Relaxed structures from a DFT study of Si substituting for Mo at the Σ5 (310)[001] symmetric tilt grain boundary in bcc Mo; one Si atom per 0.31 nm² of boundary, pulled along its normal at 0 K with the lateral lattice held, 52-site bicrystal 5.2 Å across at its narrowest with boundaries 13 Å apart

They can include metastable forms, forms that only their symmetry keeps from distorting, and reference structures, such as a clean host or a free molecule. Many lattices were held, and may come from another functional. Learned potentials proposed many of the starting structures, and made any amorphous part.

A periodic cell (50 Mo and 2 Si atoms), relaxed in r2SCAN with the lattice held, which leaves a tensile stress of 3.9 GPa along z:
52
Lattice="6.3104 0 0 -1.5776 4.9888 0 0 0 26.4283" pbc="T T T"
Mo 1.609 4.476 0.016
Mo 4.722 4.724 0.021
Mo 4.514 1.708 1.082
Mo 1.327 1.669 1.219
Mo -0.169 3.673 2.076
Mo 3.015 3.672 2.101
Mo -0.183 0.669 3.113
Mo 3.001 0.661 3.079
Mo 1.416 2.676 4.128
Mo 4.566 2.674 4.1
Mo -0.172 4.655 5.1
Mo 2.987 4.664 5.116
Mo -0.169 1.663 6.126
Mo 2.988 1.655 6.093
Mo 4.561 3.649 7.119
Mo 1.407 3.657 7.123
Mo 1.403 0.657 8.117
Mo 4.568 0.67 8.128
Mo 2.984 2.629 9.107
Mo -0.19 2.633 9.168
Mo 4.54 4.635 10.13
Mo 1.429 4.686 10.06
Mo 1.369 1.558 11.161
Mo 4.583 1.648 11.234
Si -0.081 3.679 11.825
Mo 2.768 3.573 12.01
Mo 0.002 0.268 13.235
Mo 3.116 0.516 13.229
Mo 0.21 3.284 14.295
Mo 3.397 3.323 14.433
Mo 1.709 1.32 15.315
Mo 4.894 1.32 15.29
Mo 1.723 4.331 16.293
Mo 4.907 4.324 16.327
Mo 0.158 2.318 17.314
Mo 3.308 2.316 17.342
Mo 1.737 0.328 18.33
Mo 4.897 0.337 18.314
Mo 1.736 3.337 19.307
Mo 4.894 3.329 19.341
Mo 0.164 1.344 20.333
Mo 3.318 1.335 20.337
Mo 0.157 4.322 21.342
Mo 3.322 4.336 21.331
Mo 1.741 2.363 22.321
Mo 4.915 2.359 22.382
Mo 3.296 0.307 23.275
Mo 0.185 0.358 23.344
Mo 0.142 3.344 24.448
Mo 3.356 3.435 24.375
Si 4.806 1.313 25.039
Mo 1.956 1.419 25.224

A periodic cell (50 Mo and 2 Si atoms), relaxed in r2SCAN with the lattice held, which leaves a tensile stress of 13.8 GPa along z:
52
Lattice="6.3104 0 0 -1.5776 4.9888 0 0 0 27.2212" pbc="T T T"
Mo 1.596 4.488 0.027
Mo 4.725 4.699 0.024
Mo 4.481 1.651 1.156
Mo 1.294 1.621 1.256
Mo -0.202 3.629 2.169
Mo 2.973 3.628 2.19
Mo 2.967 0.615 3.186
Mo 6.099 0.619 3.22
Mo 4.532 2.618 4.24
Mo 1.381 2.621 4.262
Mo -0.207 4.596 5.259
Mo 2.952 4.603 5.277
Mo -0.204 1.598 6.311
Mo 2.954 1.592 6.277
Mo 1.374 3.589 7.333
Mo 4.527 3.58 7.328
Mo 1.374 0.58 8.347
Mo 4.534 0.59 8.357
Mo -0.221 2.559 9.417
Mo 2.95 2.556 9.366
Mo 1.394 4.591 10.358
Mo 4.514 4.553 10.42
Mo 1.342 1.491 11.448
Mo 4.537 1.568 11.489
Si -0.124 3.613 12.216
Mo 2.758 3.517 12.369
Mo -0.004 0.291 13.635
Mo 3.126 0.503 13.636
Mo 0.24 3.339 14.767
Mo 3.427 3.369 14.867
Mo 1.749 1.362 15.8
Mo 4.924 1.362 15.78
Mo -1.378 4.371 16.831
Mo 1.755 4.375 16.797
Mo 0.19 2.372 17.85
Mo 3.341 2.369 17.873
Mo 1.77 0.387 18.888
Mo 4.929 0.394 18.87
Mo 1.768 3.398 19.888
Mo 4.926 3.392 19.921
Mo 0.195 1.41 20.939
Mo 3.348 1.401 20.943
Mo 0.188 4.4 21.968
Mo 3.348 4.41 21.958
Mo 1.772 2.434 22.976
Mo 4.943 2.431 23.028
Mo 0.209 0.437 24.031
Mo 3.329 0.398 23.969
Mo 0.184 3.422 25.099
Mo 3.38 3.499 25.058
Si 4.846 1.377 25.827
Mo 1.965 1.473 25.979

A periodic cell (50 Mo and 2 Si atoms), relaxed in r2SCAN with the lattice held, which leaves a tensile stress of 21.8 GPa along z:
52
Lattice="6.3104 0 0 -1.5776 4.9888 0 0 0 28.014" pbc="T T T"
Mo 1.59 4.511 0.037
Mo 4.734 4.7 0.035
Mo 4.48 1.626 1.221
Mo 1.29 1.601 1.298
Mo -0.216 3.606 2.259
Mo 2.952 3.608 2.279
Mo 2.954 0.588 3.296
Mo 6.092 0.592 3.329
Mo 1.367 2.588 4.398
Mo 4.519 2.583 4.377
Mo -0.22 4.557 5.418
Mo 2.937 4.563 5.439
Mo 2.942 1.55 6.461
Mo -0.215 1.555 6.493
Mo 1.363 3.542 7.54
Mo 4.517 3.532 7.533
Mo 1.365 0.526 8.573
Mo 4.521 0.533 8.584
Mo 2.94 2.501 9.619
Mo -0.23 2.502 9.659
Mo 1.382 4.521 10.648
Mo 4.509 4.491 10.704
Mo 1.333 1.435 11.737
Mo 4.524 1.509 11.757
Si -0.134 3.572 12.597
Mo 2.763 3.468 12.717
Mo -0.008 0.299 14.042
Mo 3.136 0.489 14.044
Mo 0.246 3.374 15.228
Mo 3.437 3.399 15.305
Mo 1.774 1.392 16.286
Mo 4.942 1.394 16.266
Mo -1.366 4.408 17.336
Mo 1.772 4.412 17.303
Mo 0.207 2.417 18.384
Mo 3.36 2.413 18.405
Mo 1.789 0.437 19.446
Mo 4.946 0.443 19.425
Mo 4.941 3.446 20.5
Mo 1.784 3.451 20.468
Mo 0.21 1.468 21.54
Mo 3.363 1.459 21.547
Mo 0.205 4.467 22.591
Mo 3.362 4.474 22.58
Mo 1.787 2.499 23.626
Mo 4.957 2.498 23.667
Mo 0.218 0.51 24.711
Mo 3.345 0.479 24.655
Mo 3.394 3.565 25.744
Mo 0.203 3.491 25.764
Si 4.861 1.428 26.604
Mo 1.963 1.532 26.724

A periodic cell (50 Mo and 2 Si atoms), relaxed in r2SCAN with the lattice held, which leaves a tensile stress of 27.8 GPa along z:
52
Lattice="6.3104 0 0 -1.5776 4.9888 0 0 0 28.8069" pbc="T T T"
Mo 1.585 4.53 0.058
Mo 4.746 4.743 0.09
Mo 4.503 1.611 1.279
Mo 1.313 1.605 1.351
Mo -0.21 3.602 2.354
Mo 2.956 3.608 2.379
Mo 2.961 0.577 3.413
Mo 6.101 0.585 3.443
Mo 1.373 2.572 4.54
Mo 4.525 2.566 4.516
Mo -0.212 4.536 5.58
Mo 2.944 4.543 5.606
Mo 2.952 1.526 6.645
Mo -0.205 1.531 6.676
Mo 1.371 3.513 7.746
Mo 4.526 3.504 7.733
Mo 1.374 0.492 8.795
Mo 4.529 0.499 8.809
Mo -0.218 2.464 9.894
Mo 2.95 2.466 9.867
Mo 1.39 4.476 10.928
Mo 4.522 4.447 10.976
Mo 1.342 1.397 12.026
Mo 4.534 1.467 12.027
Si -0.118 3.556 12.959
Mo 2.785 3.416 13.05
Mo -0.017 0.26 14.492
Mo 3.144 0.472 14.462
Mo 0.226 3.39 15.683
Mo 3.417 3.398 15.754
Mo 1.774 1.394 16.782
Mo 4.94 1.401 16.757
Mo -1.372 4.418 17.846
Mo 1.768 4.425 17.816
Mo 0.204 2.436 18.92
Mo 3.357 2.43 18.943
Mo 1.785 0.459 20.009
Mo 4.942 0.465 19.984
Mo 1.778 3.476 21.049
Mo 4.935 3.471 21.08
Mo 0.204 1.498 22.136
Mo 3.358 1.489 22.149
Mo 0.201 4.502 23.213
Mo 3.356 4.51 23.198
Mo 1.78 2.535 24.271
Mo 4.948 2.538 24.297
Mo 3.339 0.526 25.331
Mo 0.208 0.554 25.38
Mo 0.195 3.535 26.43
Mo 3.387 3.604 26.428
Si 4.848 1.446 27.362
Mo 1.946 1.585 27.454

A periodic cell (50 Mo and 2 Si atoms), relaxed in r2SCAN with the lattice held, which leaves a tensile stress of 29.6 GPa along z:
52
Lattice="6.3104 0 0 -1.5776 4.9888 0 0 0 29.2033" pbc="T T T"
Mo 1.583 4.527 0.08
Mo 4.752 4.816 0.193
Mo 4.552 1.604 1.304
Mo 1.366 1.64 1.396
Mo -0.173 3.623 2.412
Mo 2.995 3.631 2.442
Mo -0.172 0.606 3.506
Mo 2.999 0.593 3.478
Mo 1.411 2.589 4.611
Mo 4.563 2.582 4.586
Mo -0.174 4.552 5.661
Mo 2.982 4.56 5.691
Mo 2.99 1.542 6.732
Mo -0.168 1.547 6.764
Mo 1.408 3.526 7.841
Mo 4.563 3.518 7.823
Mo 1.411 0.504 8.896
Mo 4.564 0.512 8.911
Mo -0.179 2.476 9.996
Mo 2.989 2.479 9.977
Mo 1.427 4.485 11.052
Mo 4.559 4.455 11.086
Mo 1.382 1.414 12.149
Mo 4.574 1.476 12.138
Si -0.083 3.584 13.114
Mo 2.836 3.395 13.193
Mo 3.155 0.484 14.679
Mo -0.014 0.196 14.791
Mo 0.188 3.405 15.905
Mo 3.374 3.371 15.996
Mo 1.745 1.38 17.042
Mo 4.912 1.387 17.012
Mo 1.741 4.417 18.078
Mo 4.912 4.404 18.106
Mo 0.176 2.428 19.186
Mo 3.329 2.421 19.211
Mo 1.756 0.45 20.292
Mo 4.913 0.458 20.26
Mo 1.749 3.468 21.332
Mo 4.907 3.463 21.364
Mo 0.175 1.492 22.423
Mo 3.33 1.483 22.441
Mo 0.174 4.498 23.511
Mo 3.327 4.505 23.495
Mo 1.75 2.531 24.577
Mo 4.917 2.533 24.596
Mo 3.311 0.525 25.652
Mo 0.179 0.555 25.686
Mo 0.163 3.534 26.737
Mo 3.356 3.596 26.748
Si 4.821 1.426 27.714
Mo 1.902 1.614 27.794

A periodic cell (50 Mo and 2 Si atoms), relaxed in r2SCAN with the lattice held, which leaves a tensile stress of 29.8 GPa along z:
52
Lattice="6.3104 0 0 -1.5776 4.9888 0 0 0 29.4015" pbc="T T T"
Mo 1.585 4.512 0.129
Mo 4.747 4.861 0.29
Mo 4.583 1.601 1.334
Mo 1.403 1.668 1.436
Mo -0.143 3.641 2.462
Mo 3.023 3.65 2.487
Mo -0.145 0.628 3.549
Mo 3.027 0.61 3.52
Mo 4.593 2.602 4.628
Mo 1.44 2.609 4.653
Mo -0.144 4.571 5.707
Mo 3.012 4.581 5.74
Mo -0.14 1.567 6.809
Mo 3.018 1.562 6.776
Mo 1.437 3.546 7.888
Mo 4.592 3.537 7.865
Mo 1.439 0.524 8.942
Mo 4.591 0.53 8.959
Mo -0.149 2.499 10.041
Mo 3.017 2.497 10.025
Mo 1.454 4.501 11.108
Mo 4.585 4.473 11.123
Mo 1.416 1.436 12.198
Mo 4.603 1.497 12.178
Si -0.066 3.609 13.18
Mo 2.889 3.386 13.25
Mo 3.146 0.488 14.814
Mo -0.017 0.145 14.975
Mo 0.15 3.397 16.029
Mo 3.331 3.335 16.129
Mo 1.709 1.352 17.178
Mo 4.875 1.361 17.152
Mo 1.705 4.391 18.213
Mo 4.876 4.374 18.241
Mo 0.139 2.4 19.32
Mo 3.292 2.392 19.345
Mo 1.719 0.421 20.431
Mo 4.876 0.431 20.399
Mo 1.713 3.439 21.468
Mo 4.871 3.434 21.501
Mo 0.139 1.464 22.556
Mo 3.294 1.454 22.579
Mo 3.292 4.477 23.633
Mo 0.14 4.471 23.65
Mo 1.713 2.504 24.717
Mo 4.878 2.501 24.732
Mo 0.145 0.527 25.814
Mo 3.276 0.5 25.801
Mo 0.127 3.501 26.868
Mo 3.312 3.562 26.889
Si 4.799 1.389 27.877
Mo 1.833 1.618 27.94

A periodic cell (50 Mo and 2 Si atoms), relaxed in PBEsol with the lattice held, which leaves a tensile stress of 3.6 GPa along z:
52
Lattice="6.2637 0 0 -1.5659 4.9519 0 0 0 26.233" pbc="T T T"
Mo 1.598 4.421 0.007
Mo 4.687 4.654 0.017
Mo 4.474 1.695 1.075
Mo 1.317 1.65 1.2
Mo -0.169 3.64 2.064
Mo 2.989 3.64 2.085
Mo 2.976 0.649 3.053
Mo -0.183 0.656 3.081
Mo 4.529 2.649 4.065
Mo 1.4 2.65 4.089
Mo -0.174 4.616 5.058
Mo 2.963 4.624 5.072
Mo 2.964 1.638 6.043
Mo -0.17 1.644 6.074
Mo 1.394 3.625 7.062
Mo 4.525 3.617 7.06
Mo 1.389 0.648 8.05
Mo 4.532 0.659 8.057
Mo 2.961 2.603 9.035
Mo -0.19 2.609 9.087
Mo 1.416 4.644 9.975
Mo 4.507 4.598 10.05
Mo 1.359 1.549 11.069
Mo 4.545 1.634 11.135
Si -0.088 3.647 11.742
Mo 2.757 3.549 11.91
Mo 0.009 0.296 13.134
Mo 3.099 0.529 13.123
Mo 0.221 3.255 14.192
Mo 3.379 3.3 14.317
Mo 1.706 1.31 15.201
Mo 4.865 1.31 15.18
Mo 1.72 4.301 16.169
Mo 4.88 4.294 16.198
Mo 0.167 2.301 17.182
Mo 3.296 2.3 17.206
Mo 1.733 0.326 18.188
Mo 4.87 0.334 18.175
Mo 1.732 3.312 19.159
Mo 4.867 3.306 19.19
Mo 0.172 1.333 20.177
Mo 3.303 1.325 20.178
Mo 0.165 4.291 21.173
Mo 3.308 4.302 21.167
Mo 1.736 2.347 22.152
Mo 4.887 2.341 22.203
Mo 3.281 0.306 23.092
Mo 0.19 0.352 23.166
Mo 3.338 3.401 24.185
Mo 0.152 3.316 24.252
Si 4.785 1.303 24.859
Mo 1.941 1.4 25.027

A periodic cell (50 Mo and 2 Si atoms), relaxed in PBEsol with the lattice held, which leaves a tensile stress of 13.6 GPa along z:
52
Lattice="6.2637 0 0 -1.5659 4.9519 0 0 0 27.02" pbc="T T T"
Mo 1.577 4.43 0.019
Mo 4.685 4.617 0.016
Mo 1.285 1.591 1.242
Mo 4.443 1.629 1.157
Mo -0.206 3.585 2.155
Mo 2.943 3.586 2.171
Mo 2.936 0.595 3.163
Mo 6.049 0.599 3.189
Mo 1.361 2.588 4.224
Mo 4.49 2.586 4.206
Mo -0.212 4.55 5.217
Mo 2.924 4.556 5.231
Mo 2.925 1.569 6.227
Mo -0.209 1.573 6.257
Mo 4.487 3.543 7.269
Mo 1.357 3.551 7.271
Mo 1.355 0.567 8.28
Mo 4.493 0.574 8.285
Mo -0.225 2.531 9.332
Mo 2.922 2.527 9.292
Mo 1.373 4.543 10.272
Mo 4.475 4.512 10.34
Mo 1.327 1.48 11.352
Mo 4.494 1.551 11.386
Si -0.14 3.577 12.142
Mo 2.74 3.494 12.27
Mo -0.002 0.338 13.526
Mo 3.107 0.526 13.528
Mo 0.239 3.326 14.667
Mo 3.397 3.365 14.752
Mo 1.74 1.369 15.681
Mo 4.889 1.37 15.665
Mo -1.366 4.356 16.699
Mo 1.746 4.361 16.673
Mo 0.193 2.37 17.716
Mo 3.322 2.367 17.734
Mo 1.759 0.399 18.742
Mo 4.895 0.405 18.727
Mo 1.758 3.387 19.737
Mo 4.892 3.382 19.767
Mo 0.197 1.412 20.78
Mo 3.327 1.404 20.781
Mo 0.191 4.382 21.796
Mo 3.328 4.388 21.79
Mo 1.761 2.429 22.803
Mo 4.908 2.424 22.842
Mo 0.208 0.443 23.85
Mo 3.311 0.413 23.782
Mo 0.191 3.404 24.896
Mo 3.356 3.475 24.863
Si 4.825 1.379 25.652
Mo 1.944 1.462 25.78

A periodic cell (50 Mo and 2 Si atoms), relaxed in PBEsol with the lattice held, which leaves a tensile stress of 21.8 GPa along z:
52
Lattice="6.2637 0 0 -1.5659 4.9519 0 0 0 27.807" pbc="T T T"
Mo 1.566 4.438 0.031
Mo 4.692 4.597 0.02
Mo 4.447 1.59 1.224
Mo 1.287 1.553 1.286
Mo -0.219 3.544 2.242
Mo 2.923 3.55 2.258
Mo 2.923 0.553 3.273
Mo 6.041 0.557 3.297
Mo 4.477 2.536 4.342
Mo 1.347 2.539 4.359
Mo -0.223 4.497 5.375
Mo 2.91 4.502 5.391
Mo -0.221 1.516 6.438
Mo 2.913 1.511 6.41
Mo 1.345 3.489 7.477
Mo 4.475 3.481 7.473
Mo 1.346 0.498 8.506
Mo 4.479 0.503 8.513
Mo 2.911 2.459 9.545
Mo -0.234 2.46 9.572
Mo 4.47 4.436 10.623
Mo 1.359 4.457 10.559
Mo 1.318 1.411 11.64
Mo 4.478 1.48 11.657
Si -0.154 3.522 12.53
Mo 2.744 3.434 12.618
Mo -0.006 0.353 13.924
Mo 3.121 0.512 13.935
Mo 0.239 3.36 15.128
Mo 3.398 3.397 15.189
Mo 4.904 1.406 16.145
Mo 1.762 1.401 16.161
Mo -1.356 4.393 17.2
Mo 1.762 4.397 17.176
Mo 0.209 2.414 18.246
Mo 3.339 2.411 18.263
Mo 1.776 0.448 19.294
Mo 4.909 0.453 19.278
Mo 1.773 3.438 20.313
Mo 4.907 3.434 20.341
Mo 0.211 1.468 21.376
Mo 3.341 1.461 21.38
Mo 0.207 4.447 22.416
Mo 3.34 4.452 22.409
Mo 1.775 2.491 23.448
Mo 4.92 2.489 23.476
Mo 0.216 0.514 24.526
Mo 3.327 0.493 24.463
Mo 3.368 3.539 25.544
Mo 0.208 3.469 25.56
Si 4.84 1.427 26.433
Mo 1.942 1.515 26.522

A periodic cell (50 Mo and 2 Si atoms), relaxed in PBEsol with the lattice held, which leaves a tensile stress of 28.0 GPa along z:
52
Lattice="6.2637 0 0 -1.5659 4.9519 0 0 0 28.594" pbc="T T T"
Mo 4.702 4.618 0.047
Mo 1.552 4.441 0.065
Mo 1.313 1.537 1.333
Mo 4.472 1.567 1.28
Mo -0.215 3.518 2.326
Mo 2.923 3.53 2.346
Mo 2.927 0.527 3.384
Mo 6.049 0.532 3.404
Mo 1.351 2.506 4.493
Mo 4.481 2.502 4.475
Mo -0.218 4.459 5.531
Mo 2.915 4.464 5.55
Mo -0.214 1.475 6.616
Mo 2.919 1.471 6.589
Mo 1.351 3.442 7.676
Mo 4.482 3.435 7.668
Mo 1.354 0.445 8.725
Mo 4.485 0.452 8.735
Mo -0.226 2.403 9.806
Mo 2.919 2.406 9.787
Mo 1.365 4.393 10.833
Mo 4.481 4.373 10.893
Mo 1.324 1.354 11.929
Mo 4.484 1.423 11.936
Mo 2.768 3.363 12.945
Si -0.136 3.494 12.897
Mo -0.015 0.325 14.344
Mo 3.135 0.502 14.361
Mo 0.215 3.376 15.576
Mo 3.374 3.405 15.63
Mo 1.764 1.413 16.642
Mo 4.901 1.424 16.623
Mo -1.362 4.41 17.701
Mo 1.759 4.416 17.681
Mo 0.206 2.44 18.772
Mo 3.336 2.437 18.79
Mo 1.772 0.478 19.847
Mo 4.904 0.484 19.828
Mo 1.767 3.472 20.886
Mo 4.901 3.468 20.913
Mo 0.205 1.508 21.964
Mo 3.336 1.501 21.973
Mo 0.202 4.491 23.032
Mo 3.333 4.497 23.022
Mo 1.768 2.537 24.084
Mo 4.913 2.539 24.103
Mo 3.322 0.549 25.129
Mo 0.206 0.57 25.19
Mo 0.204 3.52 26.232
Mo 3.363 3.588 26.225
Si 4.823 1.447 27.193
Mo 1.919 1.58 27.242

A periodic cell (50 Mo and 2 Si atoms), relaxed in PBEsol with the lattice held, which leaves a tensile stress of 30.1 GPa along z:
52
Lattice="6.2637 0 0 -1.5659 4.9519 0 0 0 29.381" pbc="T T T"
Mo 1.541 4.263 0.197
Mo 4.716 4.753 0.262
Mo 4.63 1.525 1.393
Mo 1.467 1.556 1.433
Mo -0.09 3.505 2.459
Mo 3.046 3.51 2.477
Mo -0.094 0.529 3.531
Mo 3.056 0.509 3.531
Mo 1.481 2.491 4.642
Mo 4.61 2.494 4.62
Mo -0.088 4.442 5.69
Mo 3.045 4.454 5.711
Mo -0.088 1.461 6.778
Mo 3.047 1.458 6.756
Mo 4.608 3.417 7.825
Mo 1.477 3.424 7.855
Mo 1.481 0.429 8.907
Mo 4.608 0.43 8.92
Mo -0.094 2.396 9.989
Mo 3.04 2.383 9.978
Mo 4.608 4.352 11.028
Mo 1.484 4.366 11.077
Mo 1.504 1.356 12.163
Mo 4.637 1.399 12.162
Mo 3.135 3.224 13.185
Si -0.119 3.547 13.189
Mo 3.149 0.685 14.899
Mo -0.019 0.186 14.974
Mo 0.061 3.42 16.1
Mo 3.224 3.385 16.13
Mo 1.646 1.433 17.179
Mo 4.782 1.437 17.162
Mo 1.636 4.434 18.234
Mo 4.786 4.413 18.232
Mo 0.082 2.448 19.324
Mo 3.211 2.452 19.342
Mo 1.648 0.49 20.414
Mo 4.781 0.501 20.392
Mo 1.646 3.485 21.458
Mo 4.781 3.482 21.481
Mo 0.086 1.526 22.53
Mo 3.216 1.52 22.557
Mo 0.086 4.514 23.622
Mo 3.214 4.516 23.611
Mo 4.788 2.55 24.694
Mo 1.653 2.56 24.68
Mo 0.087 0.595 25.738
Mo 3.21 0.578 25.773
Mo 0.062 3.548 26.863
Mo 3.196 3.59 26.866
Si 4.802 1.404 27.885
Mo 1.581 1.722 27.884

A periodic cell (50 Mo and 2 Si atoms), relaxed in RPBE with the lattice held, which leaves a tensile stress of 3.3 GPa along z:
52
Lattice="6.3545 0 0 -1.5886 5.0237 0 0 0 26.6131" pbc="T T T"
Mo 1.621 4.487 0.012
Mo 4.754 4.742 0.024
Mo 4.548 1.723 1.087
Mo 1.34 1.676 1.225
Mo -0.168 3.696 2.095
Mo 3.039 3.698 2.121
Mo -0.183 0.673 3.132
Mo 3.024 0.666 3.099
Mo 4.6 2.693 4.128
Mo 1.427 2.696 4.156
Mo -0.172 4.689 5.135
Mo 3.01 4.697 5.152
Mo 3.012 1.667 6.134
Mo -0.168 1.675 6.167
Mo 1.419 3.684 7.17
Mo 4.595 3.675 7.166
Mo 1.413 0.663 8.17
Mo 4.601 0.675 8.181
Mo 3.008 2.648 9.169
Mo -0.19 2.652 9.225
Mo 1.44 4.721 10.124
Mo 4.573 4.667 10.2
Mo 1.379 1.573 11.232
Mo 4.617 1.663 11.307
Si -0.077 3.709 11.907
Mo 2.788 3.603 12.088
Mo 0.006 0.274 13.33
Mo 3.139 0.529 13.319
Mo 0.214 3.294 14.393
Mo 3.422 3.341 14.531
Mo 1.723 1.318 15.428
Mo 4.929 1.32 15.401
Mo 4.944 4.343 16.439
Mo 1.738 4.35 16.406
Mo 0.161 2.324 17.434
Mo 3.335 2.321 17.462
Mo 4.933 0.328 18.441
Mo 1.751 0.319 18.459
Mo 1.75 3.349 19.44
Mo 4.929 3.342 19.473
Mo 0.167 1.342 20.473
Mo 3.343 1.333 20.476
Mo 0.16 4.341 21.487
Mo 3.348 4.353 21.476
Mo 1.753 2.368 22.475
Mo 4.951 2.364 22.532
Mo 3.321 0.295 23.43
Mo 0.187 0.349 23.507
Mo 3.382 3.443 24.539
Mo 0.143 3.353 24.614
Si 4.837 1.307 25.214
Mo 1.973 1.413 25.394

A periodic cell (50 Mo and 2 Si atoms), relaxed in RPBE with the lattice held, which leaves a tensile stress of 12.2 GPa along z:
52
Lattice="6.3545 0 0 -1.5886 5.0237 0 0 0 27.4115" pbc="T T T"
Mo 1.607 4.495 0.023
Mo 4.758 4.711 0.026
Mo 4.518 1.657 1.167
Mo 1.31 1.62 1.264
Mo -0.2 3.646 2.188
Mo 2.998 3.647 2.21
Mo 2.99 0.613 3.209
Mo 6.145 0.619 3.241
Mo 1.393 2.636 4.291
Mo 4.567 2.632 4.269
Mo -0.205 4.625 5.296
Mo 2.975 4.632 5.314
Mo 2.978 1.601 6.32
Mo -0.202 1.606 6.352
Mo 1.387 3.613 7.381
Mo 4.562 3.603 7.378
Mo 1.386 0.585 8.402
Mo 4.568 0.592 8.412
Mo 2.975 2.573 9.429
Mo -0.219 2.577 9.474
Mo 1.404 4.624 10.424
Mo 4.549 4.585 10.494
Mo 1.353 1.508 11.521
Mo 4.571 1.584 11.56
Si -0.121 3.645 12.307
Mo 2.777 3.551 12.451
Mo 0 0.309 13.732
Mo 3.151 0.525 13.729
Mo 0.239 3.363 14.873
Mo 3.447 3.4 14.97
Mo 1.76 1.373 15.915
Mo 4.957 1.374 15.893
Mo -1.387 4.401 16.946
Mo 1.768 4.406 16.914
Mo 0.191 2.387 17.975
Mo 3.365 2.384 17.997
Mo 1.782 0.388 19.02
Mo 4.963 0.395 19.001
Mo 1.78 3.419 20.025
Mo 4.96 3.414 20.058
Mo 0.196 1.417 21.083
Mo 3.371 1.407 21.087
Mo 0.19 4.428 22.118
Mo 3.373 4.435 22.108
Mo 1.783 2.447 23.135
Mo 4.978 2.443 23.18
Mo 3.354 0.397 24.13
Mo 0.21 0.435 24.199
Mo 3.406 3.512 25.226
Mo 0.187 3.437 25.265
Si 4.88 1.376 26.013
Mo 1.982 1.47 26.157

A periodic cell (50 Mo and 2 Si atoms), relaxed in RPBE with the lattice held, which leaves a tensile stress of 19.4 GPa along z:
52
Lattice="6.3545 0 0 -1.5886 5.0237 0 0 0 28.2099" pbc="T T T"
Mo 1.6 4.509 0.034
Mo 4.769 4.701 0.037
Mo 4.519 1.622 1.234
Mo 1.309 1.588 1.306
Mo -0.212 3.612 2.276
Mo 2.978 3.616 2.298
Mo 2.978 0.577 3.319
Mo 6.138 0.581 3.348
Mo 1.38 2.592 4.426
Mo 4.554 2.588 4.406
Mo -0.216 4.577 5.454
Mo 2.963 4.583 5.475
Mo 2.967 1.549 6.503
Mo -0.212 1.553 6.534
Mo 4.552 3.546 7.582
Mo 1.376 3.555 7.588
Mo 1.377 0.52 8.628
Mo 4.556 0.525 8.64
Mo -0.227 2.509 9.715
Mo 2.965 2.509 9.684
Mo 1.392 4.542 10.714
Mo 4.544 4.513 10.779
Mo 1.345 1.444 11.81
Mo 4.557 1.515 11.829
Si -0.132 3.595 12.694
Mo 2.781 3.494 12.803
Mo -0.003 0.316 14.141
Mo 3.165 0.509 14.14
Mo 0.246 3.397 15.338
Mo 3.456 3.43 15.412
Mo 1.787 1.401 16.403
Mo 4.977 1.406 16.382
Mo 1.788 4.441 17.424
Mo -1.373 4.436 17.453
Mo 0.211 2.43 18.511
Mo 3.386 2.426 18.532
Mo 1.803 0.435 19.58
Mo 4.982 0.441 19.559
Mo 1.799 3.469 20.609
Mo 4.978 3.465 20.639
Mo 0.214 1.472 21.687
Mo 3.389 1.463 21.693
Mo 0.209 4.492 22.745
Mo 3.388 4.498 22.733
Mo 1.8 2.508 23.789
Mo 4.992 2.508 23.82
Mo 3.374 0.475 24.819
Mo 0.221 0.504 24.884
Mo 0.208 3.502 25.934
Mo 3.421 3.573 25.915
Si 4.898 1.422 26.799
Mo 1.984 1.524 26.907

A periodic cell (50 Mo and 2 Si atoms), relaxed in RPBE with the lattice held, which leaves a tensile stress of 24.8 GPa along z:
52
Lattice="6.3545 0 0 -1.5886 5.0237 0 0 0 29.0083" pbc="T T T"
Mo 1.591 4.524 0.069
Mo 4.78 4.741 0.092
Mo 4.541 1.604 1.294
Mo 1.331 1.587 1.36
Mo -0.209 3.602 2.371
Mo 2.978 3.612 2.397
Mo 2.982 0.563 3.438
Mo 6.145 0.57 3.464
Mo 4.558 2.568 4.547
Mo 1.383 2.573 4.568
Mo -0.211 4.552 5.618
Mo 2.967 4.559 5.643
Mo -0.206 1.526 6.719
Mo 2.973 1.521 6.689
Mo 1.382 3.522 7.795
Mo 4.558 3.514 7.784
Mo 1.384 0.481 8.853
Mo 4.561 0.487 8.868
Mo 2.972 2.47 9.934
Mo -0.219 2.467 9.951
Mo 1.397 4.493 10.995
Mo 4.555 4.465 11.055
Mo 1.35 1.402 12.102
Mo 4.563 1.471 12.105
Mo 2.799 3.435 13.136
Si -0.116 3.581 13.065
Mo -0.016 0.28 14.594
Mo 3.173 0.499 14.576
Mo 0.222 3.417 15.799
Mo 3.432 3.435 15.865
Mo 1.786 1.41 16.901
Mo 4.972 1.42 16.876
Mo 1.782 4.459 17.942
Mo -1.381 4.452 17.967
Mo 3.381 2.449 19.072
Mo 0.206 2.454 19.052
Mo 1.797 0.463 20.147
Mo 4.975 0.47 20.122
Mo 1.791 3.5 21.193
Mo 4.97 3.496 21.223
Mo 0.206 1.508 22.288
Mo 3.383 1.5 22.299
Mo 0.203 4.534 23.371
Mo 3.38 4.54 23.357
Mo 1.792 2.551 24.438
Mo 4.983 2.555 24.455
Mo 3.367 0.528 25.5
Mo 0.209 0.556 25.558
Mo 0.201 3.55 26.609
Mo 3.414 3.618 26.605
Si 4.881 1.441 27.569
Mo 1.967 1.586 27.641
